Relaxed crystal structures

AgAlTi2S6 (P-31m), relaxed in r2SCAN:
{"group": "P-31m", "cell": {"a": 5.988, "c": 6.448}, "sites": [["Al", "1a", 0, 0, 0], ["Ag", "1b", 0, 0, 0.5], ["Ti", "2c", "1/3", "2/3", 0], ["S", "6k", 0.3319, 0, 0.2144]]}

RaAg2S2 (P-3m1), relaxed in r2SCAN:
{"group": "P-3m1", "cell": {"a": 4.435, "c": 7.407}, "sites": [["Ra", "1a", 0, 0, 0], ["Ag", "2d", "1/3", "2/3", 0.6211], ["S", "2d", "1/3", "2/3", 0.2635]]}
